Relaxed structures from a DFT study of the Ga vacancy at the Ga core of the 30° Shockley partial in GaAs (F-43m)

They can include metastable forms and reference structures, such as a clean host or a free molecule. Learned potentials proposed many of the starting structures, and made any amorphous part.

The defect in the dipole's cell (As288Ga287, charge +2, net moment 1 μB), relaxed in r2SCAN:
575
Lattice="21.4436 -19.6645 0.9696 20.3312 19.6645 -0.8532 0 0 16.0337" pbc="T T T"
As 12.496 9.408 -0.348
Ga 28.73 10.213 -0.28
As 17.199 6.138 -0.171
Ga 26.455 6.952 -0.179
As 19.489 9.402 -0.161
As 26.427 9.398 -0.197
Ga 14.825 10.232 -0.241
Ga 21.805 10.214 -0.152
As 14.843 12.703 -0.239
Ga 17.178 13.504 -0.153
Ga 24.115 13.481 -0.153
Ga 17.267 3.686 -0.097
Ga 24.216 3.675 -0.058
As 24.155 6.126 -0.126
Ga 19.518 6.948 -0.135
As 21.805 12.668 -0.131
As 24.137 15.935 -0.088
As 17.234 15.965 -0.091
As 21.918 2.855 -0.037
Ga 19.57 16.788 -0.049
As 19.749 -0.41 0.095
As 26.677 -0.42 0.13
Ga 15.225 0.415 0.072
Ga 22.055 0.405 0.09
As 17.573 -3.679 0.224
As 24.548 -3.687 0.246
Ga 19.88 -2.861 0.2
As 12.978 -0.456 0.152
Ga 12.995 -2.917 0.293
Ga 26.865 -2.869 0.281
As 29.296 -6.943 0.425
As 31.634 -3.599 0.424
Ga 10.735 -6.304 0.469
Ga 31.62 -6.086 0.518
As 10.763 -3.895 0.476
As 8.4 -7.016 0.597
Ga 6.102 -2.902 0.714
Ga 33.991 -2.869 0.784
As 6.139 -0.428 0.852
Ga 3.9 0.444 0.949
As 34.259 -0.397 1.033
As 41.16 -0.409 1.056
Ga 38.854 0.429 1.076
As 4.225 2.884 1.192
Ga 6.588 3.684 1.265
Ga 34.535 3.777 1.419
As 6.641 6.141 1.374
Ga 32.172 0.65 1.518
As 34.538 6.209 1.506
As 32.217 3.036 1.648
Ga 8.986 6.922 1.568
Ga 11.329 10.242 1.633
As 11.434 2.808 1.691
As 13.693 6.131 1.734
Ga 29.911 6.984 1.692
As 29.902 9.425 1.706
As 9.584 -0.622 1.765
Ga 13.75 3.674 1.813
As 27.62 6.15 1.823
Ga 16.018 6.953 1.814
As 15.999 9.413 1.778
Ga 18.324 10.221 1.836
Ga 25.27 10.209 1.816
As 25.264 12.658 1.835
As 18.441 2.862 1.935
Ga 27.658 3.703 1.868
As 20.683 6.129 1.881
Ga 22.993 6.943 1.875
As 22.962 9.395 1.851
As 18.336 12.68 1.852
Ga 20.657 13.494 1.88
As 20.705 15.951 1.947
Ga 23.024 16.779 1.941
As 25.379 2.86 1.96
Ga 20.751 3.677 1.953
As 16.294 -0.411 2.132
As 23.231 -0.417 2.114
As 30.119 -0.412 2.122
Ga 11.77 0.394 2.084
Ga 18.595 0.413 2.098
Ga 25.523 0.412 2.107
As 18.727 -16.78 2.167
Ga 21.048 -15.952 2.15
As 21.111 -13.497 2.239
As 21.055 -3.68 2.215
Ga 16.42 -2.864 2.23
Ga 23.367 -2.869 2.228
Ga 16.516 -12.653 2.289
Ga 23.434 -12.681 2.258
As 16.512 -10.208 2.327
As 23.457 -10.224 2.295
Ga 18.823 -9.395 2.289
Ga 25.782 -9.414 2.345
As 25.777 -6.954 2.328
As 18.799 -6.945 2.281
Ga 21.111 -6.132 2.272
As 14.126 -3.701 2.313
As 28.073 -3.677 2.326
Ga 14.164 -6.153 2.354
Ga 28.103 -6.141 2.404
Ga 9.56 -3.01 2.407
Ga 30.408 -2.862 2.383
As 30.451 -10.265 2.499
Ga 11.881 -9.434 2.463
As 11.868 -6.994 2.494
As 32.79 -6.943 2.554
Ga 7.238 -6.205 2.614
Ga 35.128 -6.156 2.736
As 7.254 -3.76 2.665
Ga 7.491 0.412 2.743
As 35.176 -3.687 2.794
Ga 37.529 -2.883 2.893
As 2.815 -0.421 2.95
Ga 0.528 0.427 2.986
As 37.702 -0.415 3.079
Ga 35.441 0.482 3.079
As 7.8 2.824 3.259
As 35.619 2.919 3.408
Ga 33.395 6.995 3.539
Ga 10.175 3.582 3.617
As 10.167 6.068 3.605
Ga 31.044 3.789 3.686
As 31.079 6.214 3.687
Ga 12.496 6.925 3.713
As 12.496 9.401 3.663
Ga 28.74 10.223 3.726
As 17.192 6.134 3.838
Ga 26.459 6.958 3.831
As 19.488 9.403 3.846
As 26.434 9.405 3.812
Ga 14.827 10.218 3.773
As 14.847 12.684 3.782
As 14.935 2.857 3.862
As 28.807 2.894 3.896
Ga 17.259 3.678 3.916
As 24.16 6.132 3.884
Ga 19.513 6.947 3.874
Ga 21.806 10.217 3.856
As 21.814 12.674 3.875
Ga 17.179 13.492 3.858
Ga 24.129 13.492 3.854
As 17.231 15.952 3.925
As 24.178 15.95 3.917
As 21.925 2.858 3.972
Ga 24.221 3.682 3.954
Ga 19.563 16.779 3.963
As 22.186 -16.78 4.146
As 19.782 -0.413 4.102
As 26.701 -0.422 4.138
Ga 15.07 0.413 4.104
Ga 22.075 0.409 4.102
Ga 28.969 0.462 4.107
Ga 24.519 -15.952 4.171
Ga 17.607 -15.937 4.191
As 17.589 -3.685 4.232
Ga 19.891 -2.864 4.21
As 12.744 -0.434 4.206
As 17.649 -13.485 4.279
As 24.587 -13.498 4.265
Ga 19.965 -12.669 4.252
Ga 26.921 -12.691 4.337
As 19.975 -10.215 4.29
Ga 15.358 -9.406 4.345
Ga 22.294 -9.403 4.295
As 15.336 -6.959 4.342
As 22.278 -6.948 4.285
Ga 17.641 -6.136 4.287
Ga 24.599 -6.142 4.317
As 24.55 -3.685 4.255
Ga 12.948 -2.882 4.305
Ga 26.872 -2.878 4.299
As 13.056 -10.238 4.431
As 26.952 -10.229 4.364
As 29.294 -6.949 4.435
Ga 29.286 -9.424 4.478
Ga 10.676 -6.139 4.487
Ga 31.625 -6.113 4.533
As 10.644 -3.661 4.5
As 31.641 -3.623 4.456
As 8.391 -6.995 4.604
Ga 6.17 -2.906 4.716
Ga 34.004 -2.891 4.801
As 6.406 -0.44 4.811
Ga 4.077 0.417 4.92
As 34.272 -0.414 5.075
As 41.137 -0.419 5.078
Ga 38.857 0.434 5.114
As 4.25 2.872 5.19
Ga 6.601 3.673 5.259
As 6.65 6.135 5.371
Ga 34.55 3.794 5.46
As 34.544 6.22 5.531
Ga 32.219 0.662 5.636
Ga 8.99 6.922 5.57
Ga 11.33 10.239 5.643
As 11.393 2.785 5.723
As 32.234 3.045 5.693
As 13.681 6.115 5.749
Ga 29.912 6.992 5.714
As 29.903 9.429 5.715
Ga 13.73 3.651 5.831
As 27.622 6.15 5.834
Ga 16.011 6.942 5.826
As 15.996 9.403 5.792
Ga 18.323 10.215 5.845
Ga 25.268 10.205 5.825
As 25.258 12.652 5.848
As 18.446 2.863 5.94
Ga 27.658 3.705 5.906
As 20.684 6.13 5.888
Ga 22.993 6.943 5.885
As 22.96 9.394 5.859
As 18.338 12.674 5.863
Ga 20.66 13.493 5.885
As 20.711 15.95 5.95
Ga 23.03 16.784 5.937
As 25.382 2.857 5.971
Ga 20.754 3.679 5.96
As 16.317 -0.416 6.082
As 23.241 -0.416 6.129
Ga 18.609 0.414 6.076
Ga 25.538 0.409 6.128
As 18.725 -16.776 6.18
Ga 21.047 -15.945 6.16
As 21.109 -13.492 6.249
As 21.058 -3.678 6.228
Ga 16.421 -2.868 6.224
Ga 23.371 -2.868 6.242
As 30.153 -0.408 6.17
Ga 23.431 -12.673 6.268
Ga 16.525 -12.648 6.304
As 16.514 -10.204 6.342
As 23.456 -10.218 6.303
Ga 18.826 -9.393 6.301
As 25.778 -6.952 6.338
As 18.8 -6.942 6.295
Ga 14.169 -6.156 6.347
Ga 21.113 -6.131 6.284
As 14.128 -3.705 6.29
As 28.073 -3.678 6.342
Ga 11.635 0.384 6.279
Ga 11.884 -9.439 6.436
Ga 25.783 -9.412 6.357
As 11.872 -7.001 6.435
Ga 28.106 -6.145 6.417
Ga 30.408 -2.876 6.41
As 30.452 -10.266 6.507
As 32.791 -6.948 6.572
Ga 7.232 -6.218 6.636
Ga 9.528 -3.009 6.624
As 7.23 -3.777 6.711
Ga 35.131 -6.161 6.75
As 35.179 -3.693 6.814
Ga 37.532 -2.887 6.909
As 2.854 -0.413 6.895
Ga 7.352 0.432 6.94
Ga 0.563 0.428 6.956
As 37.707 -0.419 7.104
Ga 35.446 0.479 7.147
As 9.52 -0.615 7.253
As 7.763 2.851 7.287
As 35.627 2.917 7.436
Ga 10.153 3.601 7.639
As 10.159 6.081 7.617
Ga 33.391 7.019 7.565
Ga 31.057 3.788 7.747
As 31.082 6.217 7.707
Ga 12.492 6.931 7.724
As 12.495 9.407 7.676
Ga 28.732 10.207 7.739
As 17.198 6.139 7.847
Ga 26.456 6.95 7.847
As 26.429 9.395 7.821
Ga 14.827 10.223 7.785
As 14.848 12.69 7.799
As 14.956 2.854 7.869
As 28.817 2.894 7.921
Ga 17.267 3.687 7.92
As 24.157 6.126 7.893
Ga 19.517 6.949 7.882
As 19.488 9.403 7.855
Ga 21.804 10.214 7.865
As 21.804 12.669 7.885
Ga 17.182 13.494 7.867
Ga 24.114 13.482 7.863
As 24.136 15.935 7.928
As 17.242 15.953 7.936
As 21.922 2.855 7.981
Ga 24.22 3.675 7.97
Ga 19.577 16.784 7.97
As 22.194 -16.779 8.148
As 19.758 -0.407 8.115
Ga 15.223 0.416 8.089
Ga 22.068 0.406 8.118
Ga 24.527 -15.954 8.169
Ga 17.613 -15.937 8.21
As 17.576 -3.676 8.241
Ga 19.883 -2.858 8.218
As 12.976 -0.456 8.169
As 26.719 -0.419 8.156
Ga 28.989 0.463 8.172
As 17.652 -13.486 8.294
As 24.592 -13.499 8.265
Ga 19.967 -12.669 8.265
Ga 26.927 -12.699 8.339
As 19.979 -10.215 8.3
Ga 22.297 -9.401 8.306
As 22.282 -6.947 8.294
Ga 17.632 -6.129 8.297
Ga 24.602 -6.138 8.328
As 24.556 -3.682 8.265
Ga 12.994 -2.917 8.31
Ga 26.878 -2.875 8.321
As 13.039 -10.204 8.443
As 26.954 -10.234 8.371
Ga 15.351 -9.396 8.357
As 15.324 -6.948 8.353
As 29.295 -6.948 8.448
Ga 29.286 -9.424 8.487
Ga 10.735 -6.305 8.485
Ga 31.624 -6.105 8.547
As 10.762 -3.896 8.493
As 31.643 -3.616 8.477
As 8.401 -7.02 8.614
Ga 6.102 -2.902 8.73
Ga 34.011 -2.878 8.82
As 6.137 -0.428 8.867
Ga 3.899 0.444 8.964
As 34.298 -0.419 9.127
As 41.195 -0.414 9.076
Ga 38.904 0.432 9.123
As 4.224 2.885 9.208
Ga 6.587 3.685 9.282
As 6.641 6.143 9.391
Ga 34.554 3.776 9.499
As 34.547 6.21 9.54
Ga 8.986 6.925 9.586
As 11.433 2.808 9.708
As 32.24 3.042 9.742
Ga 29.913 6.985 9.738
As 29.903 9.426 9.73
Ga 11.328 10.25 9.656
As 9.582 -0.621 9.78
Ga 32.265 0.649 9.792
Ga 13.749 3.674 9.83
As 13.693 6.131 9.753
As 27.623 6.147 9.846
Ga 16.019 6.951 9.833
As 16 9.41 9.802
Ga 25.269 10.209 9.833
Ga 27.667 3.7 9.939
As 20.683 6.13 9.897
Ga 22.992 6.944 9.894
As 22.962 9.396 9.867
Ga 18.326 10.22 9.855
As 18.338 12.678 9.875
As 25.263 12.658 9.85
Ga 20.659 13.493 9.898
As 18.442 2.862 9.95
As 25.388 2.856 9.982
Ga 20.751 3.678 9.97
As 20.706 15.949 9.967
Ga 23.025 16.778 9.959
As 16.294 -0.411 10.148
As 23.262 -0.412 10.135
Ga 11.768 0.395 10.1
Ga 18.594 0.414 10.113
As 18.735 -16.776 10.194
Ga 21.053 -15.949 10.169
As 21.06 -3.676 10.231
Ga 16.42 -2.863 10.246
As 30.159 -0.393 10.224
Ga 25.57 0.409 10.159
As 21.115 -13.494 10.258
Ga 23.437 -12.678 10.276
Ga 16.522 -12.649 10.317
As 16.515 -10.204 10.346
As 23.459 -10.221 10.312
Ga 18.826 -9.392 10.307
As 18.802 -6.942 10.298
As 25.78 -6.95 10.347
Ga 21.115 -6.128 10.29
As 14.126 -3.7 10.329
Ga 23.373 -2.864 10.25
Ga 25.784 -9.41 10.364
Ga 14.165 -6.153 10.37
Ga 28.105 -6.134 10.427
As 28.079 -3.669 10.359
Ga 9.559 -3.01 10.423
Ga 30.416 -2.856 10.441
As 30.452 -10.262 10.52
Ga 11.881 -9.433 10.483
As 11.868 -6.993 10.511
As 32.788 -6.932 10.589
Ga 7.237 -6.204 10.629
As 7.253 -3.759 10.681
Ga 35.125 -6.139 10.765
As 35.17 -3.672 10.841
Ga 7.489 0.413 10.759
Ga 37.529 -2.883 10.913
As 2.825 -0.421 10.97
Ga 0.542 0.427 11.014
As 37.754 -0.424 11.098
Ga 35.479 0.406 11.253
As 7.8 2.825 11.276
As 35.641 2.889 11.46
Ga 10.175 3.583 11.634
As 10.168 6.069 11.623
Ga 33.386 6.994 11.571
As 31.081 6.2 11.722
Ga 12.496 6.928 11.731
As 12.497 9.405 11.682
Ga 28.736 10.23 11.743
Ga 31.093 3.759 11.833
As 26.433 9.407 11.828
Ga 14.826 10.224 11.793
As 14.846 12.691 11.803
As 14.935 2.856 11.878
As 28.832 2.877 11.93
Ga 17.259 3.677 11.932
As 17.193 6.132 11.856
As 24.159 6.131 11.899
Ga 19.514 6.946 11.892
Ga 26.459 6.959 11.852
As 19.489 9.402 11.864
Ga 21.807 10.217 11.874
As 21.815 12.674 11.893
Ga 17.178 13.497 11.879
Ga 24.129 13.493 11.871
As 17.228 15.954 11.948
As 24.178 15.951 11.935
As 21.925 2.858 11.986
Ga 24.223 3.68 11.975
Ga 19.559 16.778 11.982
As 19.783 -0.413 12.113
Ga 15.069 0.412 12.12
Ga 22.077 0.408 12.112
As 22.19 -16.778 12.166
Ga 24.521 -15.95 12.188
Ga 17.601 -15.937 12.221
As 17.588 -3.685 12.248
Ga 19.891 -2.864 12.225
As 12.742 -0.434 12.222
As 26.775 -0.398 12.182
As 17.656 -13.485 12.302
As 24.59 -13.495 12.283
Ga 19.968 -12.667 12.272
As 19.979 -10.213 12.308
Ga 22.297 -9.399 12.313
As 22.282 -6.943 12.302
Ga 17.641 -6.136 12.303
Ga 24.603 -6.133 12.336
As 24.558 -3.676 12.272
Ga 12.948 -2.882 12.321
Ga 26.877 -2.852 12.334
Ga 29.096 0.447 12.316
Ga 26.923 -12.686 12.355
As 13.055 -10.237 12.45
As 26.955 -10.223 12.381
Ga 15.358 -9.407 12.364
As 15.336 -6.96 12.359
Ga 29.287 -9.411 12.497
As 29.299 -6.935 12.456
Ga 10.676 -6.137 12.502
As 10.643 -3.659 12.516
As 31.653 -3.571 12.502
As 8.389 -6.99 12.621
Ga 31.618 -6.059 12.558
Ga 6.17 -2.905 12.733
Ga 34.006 -2.687 12.802
As 6.408 -0.44 12.83
Ga 4.079 0.417 12.942
As 33.944 -0.207 13.009
As 41.149 -0.421 13.103
Ga 38.868 0.423 13.145
As 4.251 2.874 13.208
Ga 6.602 3.675 13.276
As 6.651 6.137 13.388
Ga 34.459 3.749 13.479
As 34.53 6.196 13.548
Ga 8.991 6.926 13.586
As 11.393 2.785 13.74
As 32.242 2.78 13.705
Ga 29.908 7 13.728
As 29.898 9.437 13.73
Ga 11.331 10.253 13.657
Ga 13.73 3.65 13.847
As 13.682 6.115 13.765
As 27.62 6.15 13.849
Ga 16.011 6.942 13.842
As 15.998 9.404 13.808
Ga 25.268 10.206 13.841
Ga 27.668 3.7 13.922
As 20.684 6.129 13.904
Ga 22.993 6.942 13.9
As 22.961 9.394 13.876
Ga 18.324 10.217 13.863
As 18.338 12.676 13.881
As 25.258 12.653 13.865
Ga 20.66 13.493 13.904
As 18.445 2.861 13.956
As 25.383 2.857 13.986
Ga 20.753 3.677 13.974
As 20.71 15.95 13.969
Ga 23.029 16.784 13.955
As 16.315 -0.417 14.096
As 23.23 -0.417 14.138
Ga 18.608 0.413 14.088
Ga 25.528 0.403 14.129
As 18.734 -16.78 14.2
Ga 21.048 -15.946 14.18
As 21.054 -3.681 14.244
Ga 16.421 -2.869 14.24
As 21.113 -13.491 14.267
Ga 16.51 -12.665 14.321
Ga 23.434 -12.67 14.285
As 23.46 -10.214 14.32
Ga 18.821 -9.399 14.318
As 18.796 -6.947 14.311
Ga 21.111 -6.134 14.3
As 14.128 -3.705 14.307
Ga 23.367 -2.869 14.255
As 30.487 -0.206 14.263
Ga 11.636 0.384 14.297
As 16.507 -10.214 14.359
Ga 25.787 -9.402 14.373
As 25.787 -6.939 14.355
Ga 14.169 -6.156 14.363
Ga 28.115 -6.111 14.431
As 28.101 -3.642 14.356
Ga 30.401 -2.676 14.412
As 30.455 -10.26 14.523
Ga 11.881 -9.437 14.452
As 11.871 -6.998 14.451
As 32.789 -6.932 14.581
Ga 9.528 -3.008 14.641
Ga 7.231 -6.215 14.653
As 7.23 -3.775 14.728
Ga 35.118 -6.115 14.75
As 35.161 -3.639 14.797
Ga 37.514 -2.861 14.919
As 2.854 -0.413 14.918
Ga 0.561 0.426 14.981
Ga 7.353 0.433 14.959
Ga 35.319 0.461 14.977
As 37.633 -0.395 15.095
As 9.522 -0.615 15.272
As 7.764 2.851 15.304
As 35.62 2.893 15.426
Ga 31.078 3.747 15.626
As 10.16 6.081 15.633
Ga 33.374 7.014 15.564
Ga 10.154 3.601 15.655
As 31.074 6.197 15.702
Ga 12.493 6.932 15.738
As 14.956 2.854 15.885
As 28.821 2.873 15.924
Ga 28.959 0.399 16.021
As 22.196 -16.78 16.167
Ga 24.528 -15.954 16.188
Ga 17.593 -15.947 16.217
As 17.65 -13.493 16.307
As 24.593 -13.498 16.283
Ga 19.963 -12.672 16.279
As 19.977 -10.219 16.316
Ga 22.294 -9.404 16.322
As 22.278 -6.951 16.311
Ga 17.63 -6.132 16.313
Ga 24.598 -6.141 16.341
Ga 26.928 -12.697 16.356
As 26.956 -10.232 16.386
Ga 15.347 -9.401 16.371
As 15.321 -6.951 16.369
As 13.034 -10.206 16.457
Ga 29.287 -9.419 16.501
